Relaxed structures from a DFT study of these cases:
- the reaction Sn(PMe3)* + PMe3(g) → Sn(PMe3)2* at a top Sn atom (originally bonded to 6 F) on SnF4(001)
- the reaction Sn(PMe3)2* + 4 F* → Sn vacancy + SnF4(PMe3)2(g) at a top Sn atom (originally bonded to 6 F) on SnF4(001)
- the reaction Sn* + 4 F* → Sn vacancy + SnF4(g) at a top Sn atom (originally bonded to 6 F) on SnF4(001)
- the reaction Sn* + 4 F* + 2 PMe3(g) → Sn vacancy + SnF4(PMe3)2(g) at a top Sn atom (originally bonded to 6 F) on SnF4(001)
- the etch reaction SnF4(s) + 2 PMe3(g) → SnF4(PMe3)2(g) of bulk SnF4 (I4/mmm)
- a top Sn atom (originally bonded to 6 F) carrying 1 PMe3 on SnF4(001)
- a top Sn atom (originally bonded to 6 F) carrying 2 PMe3 on SnF4(001)

They can include metastable forms and reference structures, such as a clean host or a free molecule. Learned potentials proposed many of the starting structures, and made any amorphous part.

A slab (C6F120H18P2Sn30), relaxed in r2SCAN+rVV10 with the first 40 atoms held:
176
Lattice="12.8433 0 0 0.0001 12.8432 0 0 0 30" pbc="T T F"
F 6.421 -0.001 6
F 2.568 1.284 6
F 11.558 2.568 6
F 7.705 3.852 6
F 3.853 5.136 6
F 0 6.421 6
F 8.99 7.705 6
F 5.137 8.99 6
F 1.284 10.274 6
F 10.274 11.558 6
Sn 6.421 -0.001 7.871
F 4.495 0.642 7.851
F 10.916 0.641 7.852
Sn 2.568 1.284 7.872
F 0.641 1.926 7.852
F 7.064 1.926 7.851
Sn 11.558 2.568 7.872
F 3.21 3.21 7.852
F 9.632 3.211 7.852
Sn 7.705 3.852 7.872
F 5.779 4.495 7.852
F 12.201 4.494 7.852
Sn 3.852 5.137 7.872
F 1.926 5.779 7.852
F 8.348 5.779 7.852
Sn -0.001 6.421 7.871
F 4.495 7.063 7.851
F 10.916 7.063 7.852
Sn 8.99 7.705 7.872
F 0.642 8.347 7.852
F 7.063 8.348 7.852
Sn 5.137 8.989 7.872
F 3.21 9.632 7.852
F 9.633 9.632 7.852
Sn 1.284 10.274 7.872
F 5.779 10.916 7.852
F 12.201 10.916 7.852
Sn 10.274 11.558 7.872
F 1.927 12.2 7.852
F 8.348 12.2 7.852
F 2.552 7.705 9.746
F 6.423 0.002 9.759
F 2.572 1.288 9.763
F 11.553 2.561 9.761
F 1.28 3.844 9.804
F 7.701 3.84 9.761
F 3.852 5.122 9.759
F 10.268 5.131 9.807
F 6.434 6.402 9.768
F 12.84 6.423 9.761
F 8.996 7.709 9.76
F 5.14 9 9.762
F 11.538 9.01 9.823
F 1.277 10.281 9.76
F 7.747 10.307 9.824
F 3.842 11.605 9.818
F 10.276 11.564 9.762
F 0.02 12.841 9.844
F 8.964 1.259 9.894
F 5.145 2.532 9.876
F 4.479 7.017 11.593
Sn 2.566 7.705 11.635
F 7.106 8.332 11.617
F 3.167 9.646 11.616
F 5.801 10.982 11.646
Sn 0.001 0 11.733
F 10.913 0.625 11.726
F 0.637 1.932 11.723
F 3.214 3.23 11.709
F 9.613 3.223 11.714
Sn 1.282 3.853 11.693
F 5.8 4.494 11.702
F 12.198 4.494 11.691
Sn 10.272 5.14 11.698
F 1.93 5.786 11.673
F 8.34 5.774 11.697
Sn 6.421 6.417 11.658
F 10.897 7.074 11.673
F 0.644 8.347 11.677
Sn 11.557 8.994 11.712
Sn 7.705 10.272 11.713
F 12.208 10.913 11.718
Sn 3.853 11.556 11.708
F 4.54 0.617 11.821
Sn 8.995 1.286 11.784
F 7.043 1.871 11.811
Sn 5.134 2.571 11.765
F 9.628 9.658 11.768
F 1.949 12.219 11.759
F 8.306 12.203 11.837
F 5.112 8.937 13.251
F 6.374 6.505 13.549
F 2.64 7.727 13.528
F 5.123 2.641 13.648
F 11.507 2.572 13.623
F 1.309 3.924 13.578
F 10.296 5.189 13.584
F 0.001 6.467 13.574
F 8.953 7.695 13.626
F 11.568 8.945 13.598
F 7.499 10.201 13.603
F 1.306 10.267 13.609
F 3.987 11.391 13.602
F 0.007 12.834 13.615
F 2.599 1.317 13.65
F 9.003 1.326 13.668
F 7.711 3.909 13.693
F 3.941 5.228 13.674
F 10.292 11.55 13.73
Sn 5.113 9.054 15.118
F 0.67 1.97 15.389
Sn 11.59 2.552 15.515
F 12.238 4.521 15.477
F 1.97 5.876 15.492
Sn 0.002 6.439 15.46
Sn 8.945 7.689 15.514
F 6.947 8.271 15.5
F 0.613 8.366 15.52
F 3.19 9.528 15.477
Sn 1.227 10.313 15.499
F 1.9 12.201 15.533
Sn 2.62 1.296 15.558
F 3.189 3.308 15.646
F 9.731 3.366 15.606
Sn 7.73 3.778 15.592
Sn 3.888 5.194 15.557
F 8.339 5.755 15.576
F 10.888 7.031 15.621
F 4.52 7.224 15.65
F 9.625 9.568 15.571
F 12.163 10.903 15.559
Sn 10.147 11.598 15.634
F 10.998 0.646 15.662
F 5.832 4.643 15.705
F 8.321 12.114 15.694
F 4.401 0.675 15.791
F 7.006 2.048 15.838
F 5.565 10.37 16.365
H 6.562 0.026 17.026
H 5.176 2.565 17.272
F 0.088 6.425 17.343
F 2.2 1.366 17.415
F 11.815 2.75 17.38
F 3.827 5.329 17.433
F 8.833 7.692 17.396
F 1.381 10.223 17.371
F 7.865 4.038 17.533
F 10.436 11.415 17.491
F 9.29 1.693 17.772
H 10.955 4.98 17.928
H 5.257 12.19 18.025
C 6.248 12.645 18.044
C 4.982 2.459 18.337
H 3.974 2.067 18.478
H 6.969 11.96 18.493
H 9.681 5.954 18.699
H 5.094 3.419 18.839
C 10.605 5.401 18.868
P 6.195 1.314 19.001
Sn 8.387 2.522 19.307
H 11.37 6.074 19.257
H 12.154 2.641 19.491
P 10.284 4.059 20.015
F 7.232 3.838 20.258
C 11.803 3.159 20.38
H 4.697 0.414 20.649
C 5.671 0.904 20.68
H 12.567 3.856 20.73
F 8.916 1.368 20.802
H 6.409 0.247 21.139
H 11.58 2.431 21.16
H 5.607 1.823 21.262
H 8.871 5.405 21.401
C 9.764 4.807 21.574
H 10.57 5.428 21.968
H 9.521 4.018 22.285

A slab (C6F120H18P2Sn30), relaxed in r2SCAN+rVV10 with the first 40 atoms held:
176
Lattice="12.8433 0 0 0.0001 12.8432 0 0 0 30" pbc="T T F"
F 6.421 -0.001 6
F 2.568 1.284 6
F 11.558 2.568 6
F 7.705 3.852 6
F 3.853 5.136 6
F 0 6.421 6
F 8.99 7.705 6
F 5.137 8.99 6
F 1.284 10.274 6
F 10.274 11.558 6
Sn 6.421 -0.001 7.871
F 4.495 0.642 7.851
F 10.916 0.641 7.852
Sn 2.568 1.284 7.872
F 0.641 1.926 7.852
F 7.064 1.926 7.851
Sn 11.558 2.568 7.872
F 3.21 3.21 7.852
F 9.632 3.211 7.852
Sn 7.705 3.852 7.872
F 5.779 4.495 7.852
F 12.201 4.494 7.852
Sn 3.852 5.137 7.872
F 1.926 5.779 7.852
F 8.348 5.779 7.852
Sn -0.001 6.421 7.871
F 4.495 7.063 7.851
F 10.916 7.063 7.852
Sn 8.99 7.705 7.872
F 0.642 8.347 7.852
F 7.063 8.348 7.852
Sn 5.137 8.989 7.872
F 3.21 9.632 7.852
F 9.633 9.632 7.852
Sn 1.284 10.274 7.872
F 5.779 10.916 7.852
F 12.201 10.916 7.852
Sn 10.274 11.558 7.872
F 1.927 12.2 7.852
F 8.348 12.2 7.852
F 2.553 7.705 9.747
F 6.423 0.002 9.759
F 2.572 1.289 9.763
F 11.553 2.561 9.761
F 1.281 3.844 9.804
F 7.702 3.84 9.761
F 3.852 5.122 9.759
F 10.268 5.13 9.807
F 6.435 6.401 9.769
F 12.84 6.423 9.761
F 8.996 7.709 9.76
F 5.14 9 9.762
F 11.538 9.011 9.826
F 1.277 10.281 9.76
F 7.749 10.307 9.828
F 3.842 11.605 9.821
F 10.277 11.564 9.762
F 0.021 12.84 9.845
F 8.965 1.258 9.896
F 5.146 2.531 9.878
F 4.479 7.016 11.593
Sn 2.567 7.704 11.636
F 7.107 8.331 11.618
F 3.169 9.645 11.618
F 5.802 10.981 11.648
Sn 0.002 -0.001 11.734
F 10.913 0.622 11.728
F 0.637 1.932 11.722
F 3.215 3.23 11.709
F 9.615 3.221 11.714
Sn 1.283 3.852 11.693
F 5.8 4.494 11.703
F 12.199 4.494 11.69
Sn 10.273 5.139 11.697
F 1.932 5.785 11.673
F 8.342 5.775 11.699
Sn 6.422 6.417 11.659
F 10.898 7.074 11.674
F 0.646 8.347 11.678
Sn 11.558 8.993 11.715
Sn 7.706 10.27 11.717
F 12.208 10.912 11.72
Sn 3.855 11.555 11.711
F 4.541 0.616 11.823
Sn 8.996 1.285 11.785
F 7.044 1.87 11.813
Sn 5.135 2.57 11.767
F 9.629 9.658 11.771
F 1.95 12.217 11.761
F 8.307 12.202 11.841
F 5.112 8.935 13.251
F 2.641 7.725 13.529
F 2.598 1.317 13.647
F 5.123 2.641 13.65
F 11.511 2.57 13.621
F 1.31 3.923 13.578
F 10.298 5.187 13.584
F 0.005 6.465 13.574
F 6.374 6.506 13.551
F 8.955 7.699 13.631
F 11.57 8.943 13.601
F 7.496 10.199 13.607
F 1.308 10.265 13.61
F 3.989 11.391 13.605
F 0.007 12.834 13.616
F 9.005 1.324 13.669
F 7.711 3.906 13.688
F 3.942 5.227 13.675
F 10.291 11.545 13.737
Sn 5.118 9.052 15.119
F 0.672 1.969 15.391
Sn 11.592 2.551 15.514
F 12.241 4.519 15.477
F 1.972 5.875 15.494
Sn 0.005 6.437 15.46
Sn 8.949 7.685 15.519
F 6.951 8.268 15.509
F 0.617 8.364 15.521
F 3.194 9.526 15.476
Sn 1.231 10.31 15.5
F 1.9 12.199 15.531
Sn 2.623 1.294 15.555
F 3.191 3.307 15.645
F 9.733 3.364 15.601
Sn 7.732 3.776 15.586
Sn 3.891 5.192 15.558
F 8.339 5.752 15.567
F 10.891 7.026 15.617
F 9.628 9.564 15.586
F 12.167 10.9 15.56
Sn 10.151 11.595 15.641
F 11.001 0.645 15.66
F 5.835 4.642 15.705
F 4.523 7.223 15.65
F 8.325 12.108 15.704
F 4.404 0.669 15.78
F 7.002 2.048 15.83
F 5.57 10.372 16.362
H 6.554 0.018 17.022
H 5.174 2.564 17.258
F 0.087 6.423 17.343
F 2.208 1.361 17.413
F 11.814 2.749 17.379
F 3.829 5.329 17.434
F 8.843 7.669 17.402
F 1.389 10.222 17.372
F 7.874 4.033 17.528
F 10.448 11.418 17.498
F 9.285 1.683 17.757
H 11.012 4.981 17.984
H 5.238 12.195 18.016
C 6.232 12.644 18.039
C 4.981 2.466 18.324
H 3.97 2.083 18.469
H 6.946 11.956 18.496
H 5.102 3.428 18.821
H 9.75 5.961 18.767
C 10.659 5.381 18.932
P 6.185 1.315 18.991
Sn 8.384 2.511 19.293
H 11.435 6.023 19.349
H 12.185 2.634 19.478
P 10.297 4.013 20.035
F 7.237 3.834 20.246
C 11.797 3.079 20.391
H 4.682 0.432 20.643
C 5.661 0.914 20.672
F 8.897 1.348 20.79
H 12.546 3.741 20.829
H 6.394 0.252 21.131
H 11.54 2.288 21.096
H 5.606 1.836 21.251
H 8.882 5.332 21.447
C 9.768 4.722 21.609
H 10.576 5.324 22.03
H 9.512 3.914 22.294
